Relaxed structures: Fd-3m NdMg2(110) on F-43m HfPdSn(110)

1 cell of NdMg2(110) on 2 of HfPdSn(110), with [1-10] along [001]; the film is strained by +3.0% and +3.0% in the plane and −2.0% along its normal. The learned potential PET-MAD placed the film on the substrate, for up to three pairs of terminations. DFT then relaxed up to 6 Å on each side of the interface, with the rest of the substrate held and the rest of the film rigid, and the same atoms of each slab alone.

The interface (20 Hf, 16 Mg, 8 Nd, 20 Pd and 20 Sn atoms), relaxed in r2SCAN+rVV10:
84
Lattice="0 6.301 0 -8.911 0 0 0 0 46.08" pbc="T T F"
Sn -6.681 6.199 6.6
Sn -2.226 6.199 6.6
Pd -8.91 1.553 6.88
Pd -4.455 1.553 6.88
Hf -6.679 3.116 6.912
Hf -2.224 3.116 6.912
Hf -8.909 0.003 8.98
Hf -4.453 0.003 8.98
Sn -4.455 3.163 9.031
Sn 0 3.163 9.031
Pd -6.684 4.73 9.056
Pd -2.228 4.73 9.056
Sn -6.683 0 11.258
Sn -2.228 0 11.258
Pd -4.455 1.575 11.258
Pd 0 1.575 11.258
Hf -6.683 3.151 11.258
Hf -2.228 3.151 11.258
Hf -4.455 0 13.486
Hf 0 0 13.486
Sn -4.455 3.151 13.486
Sn 0 3.151 13.486
Pd -6.683 4.726 13.486
Pd -2.228 4.726 13.486
Sn -6.683 0 15.713
Sn -2.228 0 15.713
Pd -4.455 1.575 15.713
Pd 0 1.575 15.713
Hf -6.683 3.151 15.713
Hf -2.228 3.151 15.713
Hf -4.455 0 17.941
Hf 0 0 17.941
Sn -4.455 3.151 17.941
Sn 0 3.151 17.941
Pd -6.683 4.726 17.941
Pd -2.228 4.726 17.941
Sn -6.683 0 20.169
Sn -2.228 0 20.169
Pd -4.455 1.575 20.169
Pd 0 1.575 20.169
Hf -6.683 3.151 20.169
Hf -2.228 3.151 20.169
Hf -8.91 0.005 22.403
Sn -4.447 3.161 22.391
Sn -0.003 3.163 22.395
Pd -6.682 4.73 22.399
Pd -2.223 4.734 22.414
Hf -4.452 6.295 22.392
Sn -6.686 0.016 24.612
Pd -8.908 1.593 24.605
Pd -4.446 1.566 24.572
Hf -6.68 3.178 24.642
Sn -2.213 0 24.655
Hf -2.224 3.187 24.675
Hf -8.886 0.04 26.845
Sn -4.433 3.147 26.794
Hf -4.443 6.262 26.793
Sn -8.895 3.085 26.91
Pd -6.713 4.795 26.885
Pd -2.2 4.833 27.024
Nd -2.442 1.743 28.821
Mg -6.212 3.143 29.007
Mg -6.294 6.263 29.183
Nd -0.282 4.74 29.568
Mg -3.689 4.928 29.944
Mg -8.383 1.567 30.442
Nd -5.023 1.624 31.901
Mg -1.766 3.167 32.019
Mg -1.776 0.084 32.057
Nd -7.283 4.658 32.123
Mg -3.989 4.774 33.35
Mg -8.419 1.588 33.446
Mg -6.189 0.032 34.936
Mg -6.19 3.181 34.933
Nd -2.882 1.606 34.996
Nd -0.586 4.76 34.992
Mg -8.409 1.606 36.448
Mg -3.972 4.756 36.448
Nd -5.067 1.61 37.931
Nd -7.319 4.754 37.933
Mg -1.734 0.032 38.005
Mg -1.736 3.18 38.009
Mg -8.237 1.602 39.414
Mg -4.145 4.755 39.418

The strained slab of Fd-3m NdMg2(110) alone (16 Mg and 8 Nd atoms), relaxed in r2SCAN+rVV10:
24
Lattice="0 6.301 0 -8.911 0 0 0 0 24" pbc="T T F"
Mg -6.153 0.073 6.9
Mg -6.153 3.223 6.9
Nd -2.922 1.648 7.036
Nd -0.47 4.798 7.041
Mg -8.465 1.648 8.115
Mg -3.841 4.798 8.114
Nd -5.025 1.647 9.734
Nd -7.282 4.8 9.733
Mg -1.699 0.073 9.789
Mg -1.698 3.223 9.79
Mg -8.367 1.648 11.185
Mg -3.941 4.799 11.185
Mg -6.153 0.073 12.699
Mg -6.154 3.223 12.695
Nd -2.846 1.648 12.758
Nd -0.55 4.801 12.754
Mg -8.373 1.647 14.211
Mg -3.937 4.797 14.21
Nd -5.032 1.652 15.694
Nd -7.283 4.795 15.695
Mg -1.698 0.073 15.767
Mg -1.7 3.222 15.772
Mg -8.201 1.643 17.176
Mg -4.109 4.796 17.18

The interface (20 Hf, 16 Mg, 8 Nd, 20 Pd and 20 Sn atoms), relaxed in r2SCAN+rVV10:
84
Lattice="0 6.301 0 -8.911 0 0 0 0 48" pbc="T T F"
Sn -6.681 6.199 7.395
Sn -2.226 6.199 7.395
Pd -8.91 1.553 7.675
Pd -4.455 1.553 7.675
Hf -6.679 3.116 7.707
Hf -2.224 3.116 7.707
Hf -8.909 0.003 9.775
Hf -4.453 0.003 9.775
Sn -4.455 3.163 9.826
Sn 0 3.163 9.826
Pd -6.684 4.73 9.851
Pd -2.228 4.73 9.851
Sn -6.683 0 12.053
Sn -2.228 0 12.053
Pd -4.455 1.575 12.053
Pd 0 1.575 12.053
Hf -6.683 3.151 12.053
Hf -2.228 3.151 12.053
Hf -4.455 0 14.281
Hf 0 0 14.281
Sn -4.455 3.151 14.281
Sn 0 3.151 14.281
Pd -6.683 4.726 14.281
Pd -2.228 4.726 14.281
Sn -6.683 0 16.508
Sn -2.228 0 16.508
Pd -4.455 1.575 16.508
Pd 0 1.575 16.508
Hf -6.683 3.151 16.508
Hf -2.228 3.151 16.508
Hf -4.455 0 18.736
Hf 0 0 18.736
Sn -4.455 3.151 18.736
Sn 0 3.151 18.736
Pd -6.683 4.726 18.736
Pd -2.228 4.726 18.736
Sn -6.683 0 20.964
Sn -2.228 0 20.964
Pd -4.455 1.575 20.964
Pd 0 1.575 20.964
Hf -6.683 3.151 20.964
Hf -2.228 3.151 20.964
Sn -4.455 3.154 23.194
Sn -0.004 3.168 23.178
Pd -6.682 4.73 23.205
Pd -2.232 4.728 23.205
Hf -4.454 6.298 23.189
Hf -0.004 6.293 23.186
Pd -0.002 1.574 25.34
Sn -2.26 0.004 25.428
Pd -4.461 1.567 25.387
Sn -6.664 6.3 25.424
Hf -6.685 3.18 25.456
Hf -2.242 3.189 25.478
Hf -8.89 6.233 27.477
Sn -8.853 3.155 27.594
Sn -4.541 3.059 27.672
Hf -4.519 6.248 27.659
Pd -6.7 4.824 27.846
Pd -2.289 4.81 27.79
Mg -2.008 1.729 28.769
Nd -6.84 1.784 29.751
Mg -3.636 3.609 30.366
Nd -0.459 4.984 30.391
Mg -3.663 0.294 30.592
Mg -6.066 5.014 31.271
Mg -1.334 1.892 31.708
Mg -8.003 3.473 33.149
Mg -7.974 0.352 33.153
Nd -4.78 2.017 33.218
Nd -2.363 5.019 33.313
Mg -1.328 1.932 34.648
Mg -5.784 5.081 34.644
Mg -3.532 0.365 36.149
Nd -6.853 1.937 36.187
Mg -3.531 3.502 36.152
Nd -0.297 5.084 36.295
Mg -5.707 5.083 37.634
Mg -1.332 1.935 37.804
Nd -2.352 5.088 39.046
Nd -4.699 1.931 39.109
Mg -7.892 0.349 39.154
Mg -7.892 3.523 39.153
Mg -5.499 5.087 40.569

The strained slab of Fd-3m NdMg2(110) alone (16 Mg and 8 Nd atoms), relaxed in r2SCAN+rVV10:
24
Lattice="0 6.301 0 -8.911 0 0 0 0 25.6" pbc="T T F"
Mg -1.176 1.955 6.941
Mg -3.564 0.389 8.31
Mg -3.564 3.52 8.311
Nd -0.325 5.105 8.454
Nd -6.906 1.956 8.565
Mg -5.817 5.106 9.696
Mg -1.301 1.955 9.853
Nd -2.395 5.106 11.229
Nd -4.657 1.953 11.28
Mg -8.011 0.353 11.353
Mg -8.012 3.557 11.352
Mg -1.333 1.954 12.784
Mg -5.788 5.103 12.78
Mg -3.536 0.387 14.285
Nd -6.857 1.959 14.323
Mg -3.535 3.523 14.288
Nd -0.301 5.106 14.431
Mg -5.711 5.105 15.77
Mg -1.337 1.956 15.94
Nd -4.704 1.953 17.245
Nd -2.357 5.109 17.182
Mg -7.896 0.371 17.29
Mg -7.896 3.544 17.289
Mg -5.503 5.109 18.705

The interface (20 Hf, 16 Mg, 8 Nd, 20 Pd and 20 Sn atoms), relaxed in r2SCAN+rVV10:
84
Lattice="0 6.301 0 -8.911 0 0 0 0 46.08" pbc="T T F"
Sn -6.681 6.199 6.976
Sn -2.226 6.199 6.976
Pd -8.91 1.553 7.256
Pd -4.455 1.553 7.256
Hf -6.679 3.116 7.288
Hf -2.224 3.116 7.288
Hf -8.909 0.003 9.356
Hf -4.453 0.003 9.356
Sn -4.455 3.163 9.407
Sn 0 3.163 9.407
Pd -6.684 4.73 9.432
Pd -2.228 4.73 9.432
Sn -6.683 0 11.634
Sn -2.228 0 11.634
Pd -4.455 1.575 11.634
Pd 0 1.575 11.634
Hf -6.683 3.151 11.634
Hf -2.228 3.151 11.634
Hf -4.455 0 13.862
Hf 0 0 13.862
Sn -4.455 3.151 13.862
Sn 0 3.151 13.862
Pd -6.683 4.726 13.862
Pd -2.228 4.726 13.862
Sn -6.683 0 16.09
Sn -2.228 0 16.09
Pd -4.455 1.575 16.09
Pd 0 1.575 16.09
Hf -6.683 3.151 16.09
Hf -2.228 3.151 16.09
Hf -4.455 0 18.317
Hf 0 0 18.317
Sn -4.455 3.151 18.317
Sn 0 3.151 18.317
Pd -6.683 4.726 18.317
Pd -2.228 4.726 18.317
Sn -6.683 0 20.545
Sn -2.228 0 20.545
Pd -4.455 1.575 20.545
Pd 0 1.575 20.545
Hf -6.683 3.151 20.545
Hf -2.228 3.151 20.545
Hf -4.46 0 22.783
Sn -4.475 3.149 22.778
Sn -8.905 3.16 22.758
Pd -6.683 4.729 22.793
Pd -2.241 4.724 22.765
Hf -0.006 6.287 22.759
Pd 0 1.559 24.924
Sn -2.248 0.009 24.989
Pd -4.475 1.571 25.01
Hf -2.253 3.14 24.97
Sn -6.683 6.295 25.022
Hf -6.679 3.173 25.069
Sn -0.073 3.187 27.105
Hf -8.899 0.029 27.161
Pd -2.279 4.737 27.159
Hf -4.508 6.287 27.266
Sn -4.395 3.052 27.361
Pd -6.687 4.803 27.37
Mg -6.91 2.308 28.721
Mg -2.132 6.187 29.258
Nd -1.422 2.908 29.966
Mg -4.75 4.473 30.025
Mg -4.594 1.284 30.249
Nd -7.881 5.851 30.393
Mg -6.936 2.743 31.705
Mg -2.612 5.895 31.927
Nd -3.655 2.769 33.214
Mg -0.303 4.317 33.249
Nd -5.889 5.92 33.249
Mg -0.309 1.21 33.258
Mg -7.017 2.769 34.749
Mg -2.562 5.921 34.752
Mg -4.79 1.197 36.215
Mg -4.79 4.346 36.212
Nd -1.56 2.773 36.355
Nd -8.021 5.921 36.351
Mg -6.941 2.771 37.848
Mg -2.638 5.923 37.846
Nd -3.563 2.772 39.015
Nd -6.017 5.919 39.019
Mg -0.333 1.201 39.125
Mg -0.333 4.349 39.13

The strained slab of Fd-3m NdMg2(110) alone (16 Mg and 8 Nd atoms), relaxed in r2SCAN+rVV10:
24
Lattice="0 6.301 0 -8.911 0 0 0 0 24" pbc="T T F"
Mg -7.333 2.767 6.895
Mg -2.329 5.916 6.896
Mg -4.832 1.19 8.216
Mg -4.832 4.34 8.216
Nd -1.524 2.766 8.494
Nd -8.14 5.917 8.496
Mg -7.037 2.765 9.819
Mg -2.627 5.916 9.82
Nd -3.754 2.765 11.234
Nd -5.909 5.915 11.233
Mg -0.378 1.19 11.381
Mg -0.377 4.34 11.381
Mg -7.06 2.763 12.794
Mg -2.605 5.915 12.797
Mg -4.832 1.191 14.259
Mg -4.832 4.34 14.256
Nd -1.603 2.767 14.4
Nd -8.064 5.916 14.396
Mg -6.983 2.765 15.893
Mg -2.681 5.917 15.891
Nd -3.606 2.766 17.06
Nd -6.06 5.913 17.064
Mg -0.376 1.195 17.17
Mg -0.375 4.343 17.175
